Relaxed structures from a DFT study of these cases:
- rutile TiO2 with 2 Bi for Ti and 1 O vacancy in 8 formula units; lowest arrangement found, stress-free
- anatase TiO2 with 2 Bi for Ti and 1 O vacancy in 8 formula units; lowest arrangement found, stress-free
- α-PbO2-type TiO2 with 2 Bi for Ti and 1 O vacancy in 8 formula units; lowest arrangement found, stress-free
- brookite TiO2 with 2 Bi for Ti and 1 O vacancy in 8 formula units; lowest arrangement found, stress-free

They can include metastable forms, forms that only their symmetry keeps from distorting, and reference structures, such as a clean host or a free molecule. Many lattices were held, and may come from another functional. Learned potentials proposed many of the starting structures, and made any amorphous part.

A crystal, started in the rutile structure (Bi2Ti6O15), loosely relaxed in PBEsol with the lattice free:
{"group": "Cm", "cell": {"a": 13.946, "b": 6.551, "c": 7.146, "beta": 119.3}, "sites": [["Bi", "2a", 0.1265, 0, 0.5991], ["Bi", "2a", 0.2609, 0, 0.2012], ["O", "2a", 0.104, 0, 0.8982], ["O", "2a", 0.1283, 0.5, 0.8146], ["O", "2a", 0.1291, 0, 0.2817], ["O", "2a", 0.1327, 0.5, 0.4643], ["O", "2a", 0.3748, 0.5, 0.075], ["O", "2a", 0.3792, 0.5, 0.7123], ["O", "2a", 0.3881, 0, 0.5969], ["O", "4b", 0.0049, 0.3096, 0.0267], ["O", "4b", 0.2425, 0.3228, 0.2526], ["O", "4b", 0.2769, 0.1992, 0.7994], ["O", "4b", 0.4696, 0.2757, 0.4501], ["Ti", "2a", 0.0069, 0, 0.9983], ["Ti", "2a", 0.017, 0.5, 0.5582], ["Ti", "2a", 0.1232, 0.5, 0.1961], ["Ti", "2a", 0.268, 0.5, 0.7717], ["Ti", "2a", 0.3669, 0.5, 0.3233], ["Ti", "2a", 0.3884, 0, 0.8444]]}

A crystal, started in the rutile structure (Bi2Ti6O15), relaxed in PBEsol with the lattice free:
{"group": "Cm", "cell": {"a": 13.97, "b": 6.516, "c": 7.173, "beta": 119.32}, "sites": [["Bi", "2a", 0.1213, 0, 0.5877], ["Bi", "2a", 0.2575, 0, 0.1812], ["O", "2a", 0.1012, 0, 0.8834], ["O", "2a", 0.1162, 0.5, 0.4398], ["O", "2a", 0.126, 0, 0.2653], ["O", "2a", 0.1309, 0.5, 0.8118], ["O", "2a", 0.3705, 0.5, 0.6804], ["O", "2a", 0.3825, 0.5, 0.0578], ["O", "2a", 0.3832, 0, 0.5851], ["O", "4b", 0.0019, 0.3096, 0.0101], ["O", "4b", 0.2403, 0.3202, 0.2582], ["O", "4b", 0.2737, 0.1994, 0.7904], ["O", "4b", 0.4668, 0.279, 0.4597], ["Ti", "2a", 0.0058, 0, 0.0015], ["Ti", "2a", 0.015, 0.5, 0.5524], ["Ti", "2a", 0.1175, 0.5, 0.1858], ["Ti", "2a", 0.2676, 0.5, 0.799], ["Ti", "2a", 0.3639, 0.5, 0.4201], ["Ti", "2a", 0.3844, 0, 0.831]]}

A crystal, started in the rutile structure (Bi2Ti6O15), relaxed in r2SCAN+rVV10 with the lattice free:
{"group": "Cm", "cell": {"a": 13.928, "b": 6.511, "c": 7.077, "beta": 118.7}, "sites": [["Bi", "2a", 0.1215, 0, 0.5837], ["Bi", "2a", 0.2575, 0, 0.1742], ["O", "2a", 0.101, 0, 0.8808], ["O", "2a", 0.1192, 0.5, 0.4434], ["O", "2a", 0.1265, 0, 0.2611], ["O", "2a", 0.1295, 0.5, 0.8172], ["O", "2a", 0.3706, 0.5, 0.6802], ["O", "2a", 0.3812, 0.5, 0.0635], ["O", "2a", 0.3819, 0, 0.5847], ["O", "4b", 0.0013, 0.3094, 0.0114], ["O", "4b", 0.241, 0.3193, 0.2565], ["O", "4b", 0.2729, 0.1994, 0.7947], ["O", "4b", 0.4681, 0.2783, 0.4589], ["Ti", "2a", 0.0047, 0, 0.9998], ["Ti", "2a", 0.015, 0.5, 0.5537], ["Ti", "2a", 0.1187, 0.5, 0.183], ["Ti", "2a", 0.2669, 0.5, 0.802], ["Ti", "2a", 0.3642, 0.5, 0.4147], ["Ti", "2a", 0.3839, 0, 0.8341]]}

A crystal, started in the rutile structure (Bi2Ti6O15), relaxed in LDA with the lattice free:
{"group": "Cm", "cell": {"a": 13.779, "b": 6.467, "c": 6.98, "beta": 118.67}, "sites": [["Bi", "2a", 0.1215, 0, 0.5822], ["Bi", "2a", 0.2589, 0, 0.1724], ["O", "2a", 0.0998, 0, 0.8787], ["O", "2a", 0.1211, 0.5, 0.4471], ["O", "2a", 0.1272, 0, 0.2611], ["O", "2a", 0.1295, 0.5, 0.8217], ["O", "2a", 0.3698, 0.5, 0.6798], ["O", "2a", 0.381, 0, 0.5815], ["O", "2a", 0.3814, 0.5, 0.0667], ["O", "4b", 0.0011, 0.3091, 0.0118], ["O", "4b", 0.2409, 0.3192, 0.2546], ["O", "4b", 0.2734, 0.1993, 0.7984], ["O", "4b", 0.4679, 0.2775, 0.4582], ["Ti", "2a", 0.0037, 0, 0.9989], ["Ti", "2a", 0.0156, 0.5, 0.5538], ["Ti", "2a", 0.1189, 0.5, 0.1808], ["Ti", "2a", 0.2659, 0.5, 0.802], ["Ti", "2a", 0.3643, 0.5, 0.4122], ["Ti", "2a", 0.3841, 0, 0.8346]]}

A crystal, started in the columbite structure (2 Bi, 15 O and 6 Ti atoms), loosely relaxed in PBEsol with the lattice free:
23
Lattice="-0.0835 -0.1081 4.9849 5.0051 5.718 -0.1985 -4.7037 5.4704 -0.0437" pbc="T T T"
O 4.09 5.004 -0.066
O -1.451 7.842 0.031
O -1.211 1.954 0.268
O -0.91 4.694 0.397
Bi 2.437 4.096 1.002
Ti -0.012 0.823 1.141
Ti -2.295 3.56 1.209
Bi -0.052 6.875 1.309
O 1.251 1.959 1.899
O -3.569 4.689 1.931
O 1.907 7.781 1.854
O 3.902 6.088 2.468
O -0.736 8.744 2.463
O -1.143 3.357 2.763
O -1.226 6.046 2.985
Ti 0.369 9.965 3.377
Ti 2.63 7.186 3.479
Ti -2.663 7.141 3.551
Ti -0.227 4.531 3.765
O 1.307 6.027 3.854
O 1.267 3.429 4.042
O 1.601 8.86 4.299
O -3.7 5.945 4.4

A crystal, started in the columbite structure (Bi2Ti6O15), loosely relaxed in PBEsol with the lattice free:
{"group": "P-1", "cell": {"a": 4.913, "b": 7.158, "c": 7.785, "alpha": 82.37, "beta": 87.28, "gamma": 88.76}, "sites": [["Bi", "2i", 0.2424, 0.8789, 0.3986], ["O", "1g", 0, 0.5, 0.5], ["O", "2i", 0.0577, 0.449, 0.1499], ["O", "2i", 0.071, 0.1755, 0.9334], ["O", "2i", 0.1061, 0.9185, 0.7027], ["O", "2i", 0.3609, 0.1702, 0.4426], ["O", "2i", 0.4277, 0.953, 0.1478], ["O", "2i", 0.4431, 0.6681, 0.9319], ["O", "2i", 0.474, 0.4254, 0.7003], ["Ti", "2i", 0.2514, 0.4058, 0.3453], ["Ti", "2i", 0.2553, 0.9131, 0.9089], ["Ti", "2i", 0.2655, 0.3965, 0.9187]]}

A crystal, started in the columbite structure (2 Bi, 15 O and 6 Ti atoms), relaxed in PBEsol with the lattice free:
23
Lattice="0.175 0.0368 5.1507 4.7916 5.5832 0.2035 -4.7357 5.5375 -0.1205" pbc="T T T"
O 3.736 4.862 0.54
O -1.209 7.54 0.51
Ti -2.726 3.761 0.821
O -1.089 4.772 0.814
Bi 0.057 1.205 1.198
Ti -0.151 6.257 1.282
Ti 2.57 3.796 1.516
O -3.649 4.909 1.992
O 1.409 5.106 2.1
O 1.95 7.958 2.217
O 1.461 2.442 2.661
O -0.818 6.4 3.005
O -1.089 9.069 3.035
O 3.777 6.23 3.38
Ti 0.063 10.241 3.823
Bi 0.246 4.255 3.878
Ti 2.309 7.283 3.933
Ti -2.1 7.377 3.955
O -3.208 6.011 4.512
O 1.239 8.936 4.683
O 1.212 6.122 4.827
O -1.306 2.535 4.88
O 1.624 3.218 5.199

A crystal, started in the columbite structure (2 Bi, 15 O and 6 Ti atoms), loosely relaxed in r2SCAN+rVV10 with the lattice free:
23
Lattice="0.158 0.0214 5.1543 4.7489 5.5507 0.1729 -4.7336 5.5404 -0.1216" pbc="T T T"
O 3.703 4.843 0.509
O -1.215 7.529 0.507
Ti -2.736 3.747 0.819
O -1.085 4.751 0.824
Bi 0.048 1.203 1.19
Ti -0.147 6.264 1.291
Ti 2.546 3.781 1.502
O -3.64 4.92 1.987
O 1.393 5.081 2.121
O 1.799 7.879 2.154
O 1.45 2.414 2.646
O -0.834 6.38 3.008
O -1.111 9.043 3.016
O 3.726 6.205 3.336
Ti 0.037 10.228 3.792
Bi 0.194 4.225 3.876
Ti 2.233 7.222 3.885
Ti -2.117 7.367 3.938
O -3.225 5.997 4.511
O 1.184 8.897 4.638
O 1.176 6.066 4.819
O -1.352 2.499 4.884
O 1.589 3.202 5.179

A crystal, started in the columbite structure (2 Bi, 15 O and 6 Ti atoms), loosely relaxed in LDA with the lattice free:
23
Lattice="0.123 0.0388 5.065 4.7091 5.3777 0.1583 -4.7365 5.4035 -0.0675" pbc="T T T"
O 3.673 4.671 0.495
O -1.191 7.346 0.524
Ti -2.733 3.881 0.695
O -1.049 4.656 0.83
Bi 0.006 1.207 1.156
Ti 0.051 6.319 1.364
Ti 2.497 3.639 1.491
O -3.656 4.798 2.041
O 1.481 7.587 2.011
O 1.383 4.935 2.129
O 1.441 2.262 2.611
O -0.856 6.172 3
O -1.196 8.773 3.039
O 3.689 6.124 3.277
Ti 2.09 7.045 3.756
Ti -0.04 9.966 3.762
Bi 0.088 4.115 3.866
Ti -2.123 7.136 3.924
O 1.093 8.609 4.468
O -3.16 5.675 4.619
O -1.478 2.491 4.848
O 1.147 5.888 4.76
O 1.522 3.044 5.109

A crystal, started in the brookite structure (Bi2Ti6O15), loosely relaxed in PBEsol with the lattice free:
{"group": "P-1", "cell": {"a": 5.116, "b": 5.437, "c": 9.714, "alpha": 88.41, "beta": 80.23, "gamma": 89.95}, "sites": [["Bi", "2i", 0.2468, 0.5841, 0.6214], ["O", "1f", 0.5, 0, 0.5], ["O", "2i", 0.003, 0.7718, 0.476], ["O", "2i", 0.0299, 0.3977, 0.7963], ["O", "2i", 0.0638, 0.9085, 0.7333], ["O", "2i", 0.1828, 0.8541, 0.0117], ["O", "2i", 0.3325, 0.3441, 0.9875], ["O", "2i", 0.3806, 0.3346, 0.2769], ["O", "2i", 0.4635, 0.8346, 0.2411], ["Ti", "2i", 0.1734, 0.0931, 0.8765], ["Ti", "2i", 0.2407, 0.0235, 0.3742], ["Ti", "2i", 0.3287, 0.5636, 0.1302]]}

A crystal, started in the brookite structure (2 Bi, 15 O and 6 Ti atoms), loosely relaxed in PBEsol with the lattice free:
23
Lattice="0.1612 -0.1033 5.2897 -0.0108 5.5205 -0.1093 -9.8892 0.019 -0.2867" pbc="T T T"
O -7.784 2.135 -0.268
O -6.41 4.5 -0.056
O -2.362 0.911 0.21
Ti -1.197 5.097 0.542
O -9.577 0.74 0.633
Bi -3.661 2.532 1.011
Ti -8.658 2.307 1.441
O -0.042 3.51 1.475
Ti -6.257 5.008 1.706
O -4.884 0.754 1.784
O -2.145 4.591 2.153
O -7.361 3.268 2.399
O -7.563 0.529 2.629
O -2.432 1.976 2.786
O -5.098 4.002 2.763
O -9.718 1.956 3.169
Ti -1.196 3.31 3.225
Bi -3.579 0.21 3.616
Ti -6.262 3.009 4.023
Ti -8.772 0.72 4.056
O 0.015 4.716 4.125
O -4.914 1.931 4.463
O -2.117 3.709 4.807

A crystal, started in the brookite structure (2 Bi, 15 O and 6 Ti atoms), relaxed in PBEsol with the lattice free:
23
Lattice="-0.373 -0.0066 5.1803 0.096 5.5268 -0.0104 -9.8794 -0.1591 0.6615" pbc="T T T"
O -2.673 0.545 0.247
O -2.391 3.253 0.213
O -7.146 4.426 0.535
Ti -3.755 2.074 1.133
Ti -1.64 4.627 1.055
O -5.007 3.456 1.243
Bi -8.496 2.707 1.533
O -4.843 0.742 1.912
Ti -6.149 5.026 2.149
O -0.401 3.744 2.304
O -7.604 0.727 2.464
O -2.802 2.079 2.773
O -2.519 4.866 2.813
O -7.223 3.694 3.106
Ti -3.847 0.43 3.669
Ti -1.499 3.175 3.732
O -5.17 4.764 3.857
Bi -8.819 0.119 4.314
O -0.433 1.869 4.33
O -4.919 1.931 4.465
Ti -6.266 3.142 4.68
O -0.612 4.52 4.975
O -7.55 1.822 5.081

A crystal, started in the brookite structure (2 Bi, 15 O and 6 Ti atoms), loosely relaxed in r2SCAN+rVV10 with the lattice free:
23
Lattice="-0.3829 0.004 5.1818 0.0956 5.5257 0.0007 -9.8782 -0.157 0.6803" pbc="T T T"
O -2.399 3.273 0.231
O -2.662 0.557 0.255
O -7.148 4.445 0.533
Ti -3.754 2.084 1.136
Ti -1.629 4.638 1.076
O -5.009 3.458 1.255
Bi -8.493 2.696 1.56
O -4.837 0.744 1.915
Ti -6.147 5.031 2.157
O -0.414 3.716 2.323
O -7.59 0.73 2.482
O -2.809 2.078 2.788
O -2.518 4.868 2.839
O -7.212 3.686 3.105
Ti -3.848 0.439 3.676
Ti -1.513 3.174 3.752
O -5.172 4.771 3.877
Bi -8.839 0.148 4.329
O -0.463 1.863 4.374
O -4.937 1.938 4.476
Ti -6.276 3.158 4.686
O -0.615 4.528 4.998
O -7.579 1.841 5.095

A crystal, started in the brookite structure (2 Bi, 15 O and 6 Ti atoms), loosely relaxed in LDA with the lattice free:
23
Lattice="-0.3642 -0.0067 5.133 0.0878 5.466 -0.0109 -9.7993 -0.1441 0.6444" pbc="T T T"
O -2.643 0.557 0.248
O -2.374 3.229 0.207
O -7.102 4.372 0.519
Ti -3.723 2.067 1.115
Ti -1.624 4.596 1.05
O -4.973 3.439 1.231
Bi -8.434 2.662 1.514
O -4.797 0.743 1.894
Ti -6.097 4.967 2.113
O -0.387 3.725 2.285
O -7.537 0.726 2.421
O -2.782 2.061 2.753
O -2.499 4.813 2.786
O -7.178 3.658 3.07
Ti -3.817 0.44 3.636
Ti -1.492 3.151 3.699
O -5.134 4.711 3.82
Bi -8.763 0.103 4.254
O -0.429 1.843 4.28
O -4.872 1.915 4.425
Ti -6.226 3.118 4.628
O -0.599 4.478 4.925
O -7.485 1.795 5.02
